Relaxed structures from a DFT study of these cases:
- an O vacancy with added 2 H near the interface of amorphous Al2O3 on amorphous InGaZnO4
- an O vacancy near the interface of amorphous Al2O3 on amorphous InGaZnO4

They can include metastable forms and reference structures, such as a clean host or a free molecule. Learned potentials proposed many of the starting structures, and made any amorphous part.

A periodic cell (Al52Ga20H2In20O157Zn20, charge +2), relaxed in HSE06:
271
Lattice="11 0 0 0 11 0 0 0 25.6374" pbc="T T T"
Ga 8.299 3.665 0.156
O 0.251 9.917 0.212
H 8.624 6.117 0.342
O 7.596 9.457 0.252
O 5.676 7.204 0.449
In 2.61 3.97 0.462
Zn 6.722 0.071 0.728
Zn 3.566 0.571 0.727
O 8.948 5.41 0.914
In 3.64 7.621 1.006
O 1.468 7.735 1.028
Ga 5.683 5.343 1.082
In 9.431 9.107 1.095
O 5.849 3.271 1.212
O 3.832 5.47 1.197
In 0.11 6.168 1.219
O 3.044 2.261 1.623
Zn 0.024 2.862 1.595
O 9.103 2.861 1.57
O 3.361 9.803 1.581
O 0.358 0.941 1.683
Zn 1.49 9.693 1.797
O 5.559 0.358 2.216
O 0.905 4.458 2.196
O 9.722 7.474 2.495
Ga 5.846 2.114 2.594
O 8.852 10.49 2.611
O 6.412 5.64 2.824
O 4.409 7.752 3.036
Ga 10.422 0.297 3.121
Zn 8.424 5.932 3.077
Ga 2.913 2.039 3.436
Zn 8.864 2.868 3.498
O 0.461 9.705 3.469
In 4.353 9.926 3.462
O 1.145 6.708 3.589
O 7.22 1.94 3.778
O 4.654 2.691 3.898
Ga 10.828 7.948 3.936
Zn 5.06 4.723 4.029
Ga 1.375 4.857 3.976
O 2.93 0.347 4.088
O 9.264 4.584 4.22
Zn 2.969 7.121 4.205
In 6.078 7.438 4.334
O 10.115 1.536 4.397
O 1.708 2.998 4.375
O 6.167 9.498 4.363
In 7.631 10.952 4.425
O 3.242 5.194 4.546
O 7.962 6.953 4.994
Zn 1.675 10.145 5.009
O 3.067 8.816 5.112
O 6.23 4.181 5.513
Ga 5.715 2.392 5.553
Zn 0.122 2.766 5.639
O 10.711 8.055 5.714
O 0.829 4.857 5.837
O 8.945 10.172 5.829
In 8.266 5.021 5.958
O 6.673 0.945 6.077
O 5.127 6.822 6.11
In 2.763 3.988 6.329
O 4.122 2.281 6.557
Zn 0.323 6.481 6.711
In 8.779 8.24 6.687
O 0.996 10.669 6.759
In 3.942 8.267 6.945
In 9.955 0.401 7.15
Zn 2.766 0.87 7.099
O 9.735 2.507 7.122
O 1.477 2.494 7.166
O 4.23 10.35 7.338
Zn 5.639 5.374 7.404
O 9.428 6.264 7.353
O 1.844 7.577 7.58
O 7.444 4.441 7.784
O 7.053 8.791 7.803
In 6.409 10.819 7.788
Ga 0.935 9.173 7.871
O 3.971 4.472 7.951
O 8.378 0.38 8.538
In 8.043 2.568 8.545
Ga 4.36 2.705 8.527
O 10.204 8.912 8.452
O 6.033 1.908 8.656
In 0.235 3.045 8.776
Zn 8.554 5.54 9.008
O 3.309 1.145 9.08
O 4.232 8.279 9.051
Ga 3.893 10.172 9.228
O 10.893 0.987 9.3
O 5.923 6.069 9.301
O 1.995 9.703 9.346
O 9.455 3.841 9.631
Zn 2.277 7.531 9.58
In 6.319 8.114 9.64
O 5.659 10.396 9.895
Zn 1.616 0.499 9.994
O 1.624 3.908 10.011
Ga 9.998 7.965 10.074
O 8.332 7.098 10.2
O 4.473 3.408 10.361
Ga 4.701 5.263 10.389
O 0.476 6.945 10.389
In 9.345 0.246 10.523
Zn 6.005 1.375 10.569
O 7.931 1.786 10.701
O 3.202 6.374 10.791
Ga 2.817 3.012 11.171
O 9.75 9.375 11.291
O 2.081 1.398 11.596
In 1.191 5.347 11.618
In 9.147 3.107 11.699
O 3.414 9.321 11.827
O 5.414 5.897 12.049
Zn 7.504 6.376 11.971
Ga 4.227 7.485 11.994
O 5.923 8.423 11.979
O 5.197 1.212 12.278
O 10.957 3.688 12.294
Zn 5.05 10.303 12.313
O 10.078 1.026 12.472
O 2.801 4.201 12.542
O 8.091 4.659 12.481
Ga 0.879 1.238 12.948
Ga 9.806 8.919 13.094
O 8.305 7.778 13.252
Ga 2.295 9.1 13.295
Zn 4.335 4.844 13.44
O 0.544 8.271 13.42
O 3.245 7.35 13.519
Ga 5.948 2.01 13.704
O 0.591 5.609 13.654
O 7.809 2.195 13.79
Ga 6.684 8.441 13.8
O 1.5 10.74 13.834
O 5.868 3.81 14.043
Al 0.051 3.997 14.092
Al 7.724 4.08 14.102
O 6.259 10.192 14.072
O 0.809 2.393 14.335
O 9.514 9.989 14.563
Al 0.649 6.984 14.652
In 9.29 1.091 14.794
O 9.416 3.833 14.867
O 7.442 5.58 15.091
O 3.073 9.233 15.105
O 5.727 7.606 15.245
O 4.109 5.688 15.343
Al 3.617 7.504 15.325
O 5.326 1.444 15.391
O 10.197 7.254 15.598
Al 1.887 10.443 15.571
Al 6.181 10.923 15.673
O 3.047 3.373 15.792
O 1.961 6.765 15.763
Al 5.8 5.703 15.85
O 0.669 4.239 16.03
Al 9.816 8.992 16.027
Al 1.376 2.494 16.058
Al 2.445 5.032 16.069
Al 8.646 6.497 16.052
O 7.817 0.315 16.235
O 2.205 0.969 16.29
O 8.181 8.255 16.349
Al 4.586 2.764 16.392
O 0.453 9.669 16.358
O 10.489 1.867 16.493
Al 9.795 3.575 16.675
O 5.717 4.111 16.798
O 5.536 9.751 16.811
Al 6.511 8.214 16.936
O 8.936 5.159 17.214
O 8.055 2.828 17.256
O 3.949 7.657 17.288
O 6.642 6.389 17.393
Al 7.267 4.353 17.617
O 2.726 10.172 17.744
Al 7.884 1.168 17.777
O 2.512 5.192 17.844
Al 4.174 9.304 17.821
O 4.266 1.926 17.904
O 1.525 2.563 18.042
Al 2.614 1.04 18.111
Al 0.982 9.576 18.063
Al 2.727 6.859 18.323
O 10.327 3.518 18.495
Al 10.872 1.784 18.621
Al 1.167 4.284 18.648
O 1.377 7.944 18.571
O 10.189 9.086 18.551
O 6.471 0.555 18.684
O 6.748 8.495 18.72
O 0.842 0.192 18.834
O 9.304 0.825 18.761
O 0.146 5.734 18.941
Al 7.217 6.788 19.148
Al 9.469 5.045 19.209
O 7.46 4.748 19.338
O 8.952 6.825 19.328
Al 10.695 7.435 19.264
Al 5.08 1.519 19.438
O 4.559 9.341 19.618
Al 9.486 10.302 19.627
Al 6.381 9.96 19.773
O 3.335 0.895 19.878
O 3.487 6.723 19.936
O 1.946 4.199 20.331
O 0.453 1.908 20.447
O 5.953 2.822 20.412
O 5.979 6.405 20.385
O 7.99 10.188 20.481
Al 0.954 0.191 20.706
Al 4.859 7.762 20.739
Al 6.18 4.642 20.766
O 5.542 0.347 20.926
O 9.773 4.692 20.944
O 2.068 9.747 20.861
Al 3.737 10.455 20.853
O 0.074 7.482 20.997
Al 2.971 5.461 21.05
O 10.428 10.367 21.075
Al 1.323 2.984 21.46
O 6.2 8.814 21.461
Al 6.649 1.691 21.663
O 4.406 4.578 21.694
Al 1.629 8.125 21.73
Al 0.055 5.769 21.779
O 3.631 8.201 22.005
O 1.818 6.277 22.099
Al 7.62 9.622 22.1
O 8.253 2.373 22.171
O 7.186 4.82 22.302
Al 8.879 4.168 22.379
O 0.996 0.427 22.533
O 2.72 2.372 22.476
O 0.504 3.986 22.621
Al 4.17 3.278 22.868
Al 10.595 10.224 22.851
O 3.83 10.738 22.854
O 7.21 0.198 22.979
O 5.519 2.099 23.037
O 9.057 9.066 22.969
O 9.819 5.948 23.08
O 0.74 8.821 23.248
Al 2.436 0.824 23.325
H 5.184 6.437 23.475
Al 3.936 8.942 23.524
Al 5.489 0.207 23.615
Al 8.557 1.53 23.735
Al 6.606 5.763 23.686
Al 9.34 7.477 23.732
O 9.964 0.501 24.134
O 9.319 3.568 24.137
O 7.625 7.155 24.191
O 5.525 9.379 24.156
Al 0.099 3.93 24.299
O 4.138 3.497 24.618
O 2.872 8.392 24.743
O 2.149 0.524 24.982
Al 1.04 8.453 24.995
O 7.473 2.007 25.09
Al 5.715 2.686 25.115
O 6.689 4.631 25.088
Al 6.576 8.288 25.089
O 5.194 0.885 25.232
O 1.006 5.117 25.228
O 0.571 2.557 25.288
O 10.253 7.662 25.252
Al 0.412 0.745 25.463

A periodic cell (Al52Ga20H2In20O157Zn20, charge +2), relaxed in HSE06:
271
Lattice="11 0 0 0 11 0 0 0 25.6374" pbc="T T T"
Ga 8.272 3.627 0.154
O 0.277 9.892 0.187
O 7.595 9.465 0.288
H 8.6 6.092 0.368
O 5.642 7.115 0.444
In 2.57 3.922 0.475
Zn 6.802 0.181 0.659
Zn 3.601 0.526 0.698
O 8.905 5.385 0.949
O 5.848 3.214 1.141
Ga 5.653 5.249 1.094
In 3.588 7.526 1.092
O 1.425 7.733 1.08
In 9.458 9.105 1.102
In 0.082 6.142 1.244
O 3.806 5.394 1.272
O 3.364 9.736 1.537
O 3.042 2.213 1.613
O 9.072 2.83 1.574
Zn 10.989 2.831 1.59
O 0.359 0.911 1.675
Zn 1.492 9.706 1.793
O 5.537 0.345 2.119
O 0.873 4.423 2.211
O 9.716 7.458 2.504
Ga 5.818 2.089 2.557
O 8.867 10.479 2.614
O 6.396 5.589 2.823
Ga 10.433 0.284 3.129
Zn 8.405 5.899 3.071
O 4.401 7.718 3.066
Ga 2.905 2.01 3.423
In 4.369 9.905 3.41
Zn 8.833 2.845 3.502
O 0.469 9.691 3.475
O 1.148 6.681 3.608
O 7.19 1.903 3.751
O 4.647 2.667 3.879
Ga 10.835 7.932 3.936
O 2.937 0.306 4.044
Zn 5.048 4.7 4.034
Ga 1.369 4.827 3.981
O 9.247 4.558 4.222
Zn 2.962 7.097 4.261
In 6.075 7.42 4.348
O 6.178 9.483 4.314
O 10.104 1.528 4.394
O 1.712 2.965 4.381
In 7.643 10.932 4.422
O 3.233 5.168 4.563
O 7.957 6.934 4.995
Zn 1.693 10.129 5.008
O 3.078 8.801 5.128
Ga 5.709 2.364 5.535
O 6.225 4.152 5.513
Zn 0.112 2.75 5.641
O 10.713 8.036 5.715
O 0.817 4.827 5.839
O 8.95 10.158 5.834
In 8.258 5.004 5.961
O 6.674 0.922 6.068
O 5.123 6.806 6.119
In 2.758 3.956 6.329
O 4.119 2.253 6.55
Zn 0.321 6.458 6.709
In 8.781 8.225 6.688
O 1.001 10.655 6.755
In 3.947 8.258 6.96
Zn 2.763 0.852 7.112
O 9.73 2.491 7.126
In 9.957 0.384 7.162
O 1.471 2.472 7.172
O 4.233 10.339 7.349
Zn 5.634 5.356 7.409
O 9.426 6.25 7.353
O 1.844 7.558 7.583
O 7.439 4.433 7.788
O 7.048 8.778 7.794
In 6.409 10.81 7.788
O 3.967 4.451 7.944
Ga 0.937 9.156 7.864
O 10.205 8.905 8.448
O 8.375 0.368 8.544
In 8.042 2.56 8.546
Ga 4.362 2.693 8.525
O 6.034 1.896 8.653
In 0.233 3.037 8.78
Zn 8.552 5.534 9.01
O 3.312 1.135 9.089
O 4.233 8.271 9.065
Ga 3.895 10.162 9.241
O 10.892 0.977 9.3
O 5.919 6.062 9.302
O 1.993 9.693 9.342
O 9.454 3.835 9.631
Zn 2.27 7.523 9.582
In 6.323 8.108 9.638
O 5.666 10.388 9.897
Zn 1.614 0.486 9.997
O 1.621 3.906 10.011
Ga 9.997 7.965 10.075
O 8.329 7.099 10.198
O 4.475 3.405 10.358
Ga 4.7 5.26 10.397
O 0.472 6.943 10.392
In 9.342 0.247 10.527
Zn 6.006 1.367 10.567
O 7.929 1.786 10.701
O 3.199 6.372 10.796
Ga 2.819 3.011 11.166
O 9.75 9.375 11.291
O 2.076 1.401 11.591
In 1.193 5.348 11.621
In 9.141 3.11 11.703
O 3.414 9.331 11.822
Zn 7.5 6.385 11.974
Ga 4.226 7.49 11.994
O 5.922 8.426 11.985
O 5.411 5.902 12.052
O 5.199 1.217 12.277
O 10.947 3.707 12.298
Zn 5.051 10.307 12.322
O 10.079 1.034 12.468
O 2.804 4.198 12.539
O 8.087 4.668 12.478
Ga 0.879 1.248 12.948
Ga 9.807 8.924 13.095
O 8.305 7.785 13.253
Ga 2.294 9.112 13.293
Zn 4.331 4.847 13.443
O 0.545 8.279 13.419
O 3.242 7.362 13.518
Ga 5.954 2.02 13.698
O 0.61 5.618 13.663
O 7.816 2.209 13.782
Ga 6.686 8.452 13.801
O 1.499 10.752 13.834
O 5.869 3.819 14.043
Al 0.047 4.012 14.095
Al 7.724 4.095 14.102
O 6.264 10.204 14.073
O 0.8 2.402 14.333
O 9.512 9.999 14.558
Al 0.651 6.998 14.657
In 9.298 1.103 14.787
O 9.412 3.855 14.868
O 7.439 5.597 15.089
O 3.075 9.249 15.098
O 5.723 7.622 15.243
O 4.107 5.702 15.34
Al 3.62 7.522 15.322
O 5.332 1.459 15.385
O 10.195 7.271 15.598
Al 1.891 10.458 15.572
Al 6.188 10.94 15.674
O 3.045 3.385 15.781
Al 5.797 5.721 15.848
O 1.963 6.783 15.772
O 0.665 4.25 16.027
Al 9.813 9.01 16.03
Al 1.369 2.506 16.058
Al 2.44 5.042 16.06
Al 8.644 6.513 16.051
O 7.828 0.331 16.227
O 2.205 0.985 16.289
Al 4.586 2.781 16.381
O 8.175 8.271 16.351
O 0.449 9.691 16.354
O 10.484 1.882 16.489
Al 9.792 3.59 16.676
O 5.716 4.129 16.793
O 5.533 9.771 16.808
Al 6.502 8.232 16.934
O 8.935 5.178 17.216
O 8.056 2.85 17.253
O 3.952 7.684 17.281
O 6.639 6.408 17.39
Al 7.264 4.372 17.615
O 2.721 10.187 17.735
Al 7.898 1.188 17.767
O 2.501 5.201 17.834
Al 4.174 9.33 17.826
O 4.265 1.948 17.893
O 1.522 2.575 18.044
Al 2.619 1.057 18.113
Al 0.978 9.596 18.058
Al 2.708 6.877 18.284
O 10.326 3.534 18.497
O 1.362 7.958 18.545
O 10.184 9.106 18.543
O 6.476 0.582 18.65
Al 10.877 1.801 18.64
Al 1.163 4.298 18.651
O 6.726 8.516 18.722
O 0.843 0.204 18.845
O 9.307 0.844 18.769
O 0.142 5.746 18.96
Al 7.218 6.81 19.141
Al 9.462 5.06 19.213
O 7.452 4.775 19.335
O 8.951 6.846 19.329
Al 10.695 7.456 19.264
Al 5.086 1.551 19.425
O 4.559 9.391 19.629
Al 9.498 10.319 19.631
Al 6.387 10.017 19.756
O 3.347 0.915 19.87
O 3.476 6.745 19.889
O 1.94 4.216 20.334
O 5.909 2.886 20.407
O 5.972 6.44 20.374
O 0.456 1.919 20.457
O 7.999 10.168 20.472
Al 0.966 0.198 20.72
Al 4.846 7.802 20.67
Al 6.162 4.684 20.759
O 5.6 0.415 20.894
O 9.745 4.692 20.947
O 2.087 9.751 20.871
Al 3.747 10.51 20.903
Al 2.952 5.504 21.025
O 0.082 7.509 20.994
O 10.437 10.373 21.082
Al 1.311 3.007 21.473
O 6.173 8.832 21.486
Al 6.565 1.774 21.704
O 4.389 4.682 21.733
Al 1.639 8.151 21.747
Al 0.033 5.791 21.771
O 3.643 8.127 21.997
O 1.802 6.285 22.101
Al 7.622 9.607 22.084
O 8.221 2.34 22.211
O 7.179 4.867 22.294
Al 8.872 4.156 22.395
O 1.009 0.433 22.545
O 2.702 2.422 22.485
O 0.458 3.996 22.626
O 3.871 10.874 22.726
Al 4.128 3.359 22.884
Al 10.618 10.217 22.856
O 7.124 0.121 23.042
O 9.055 9.062 22.965
O 5.584 2.359 23.078
O 9.799 5.982 23.058
Al 2.481 0.822 23.305
O 0.752 8.811 23.271
H 5.153 6.548 23.523
Al 4.165 8.068 23.621
Al 5.396 10.888 23.632
Al 8.473 1.391 23.721
Al 6.647 5.758 23.708
Al 9.335 7.488 23.739
O 9.942 0.465 24.125
O 9.288 3.643 24.165
O 7.613 7.154 24.222
O 5.446 9.157 24.197
Al 0.071 3.927 24.31
O 4.073 3.521 24.644
O 2.87 8.008 24.732
O 2.167 0.521 24.967
Al 5.679 2.631 24.991
Al 1.051 8.375 25
O 5.177 0.815 25.121
O 7.476 1.928 25.117
O 6.66 4.614 25.059
Al 6.6 8.252 25.205
O 0.544 2.541 25.286
O 0.978 5.105 25.251
O 10.24 7.641 25.264
Al 0.434 0.724 25.444
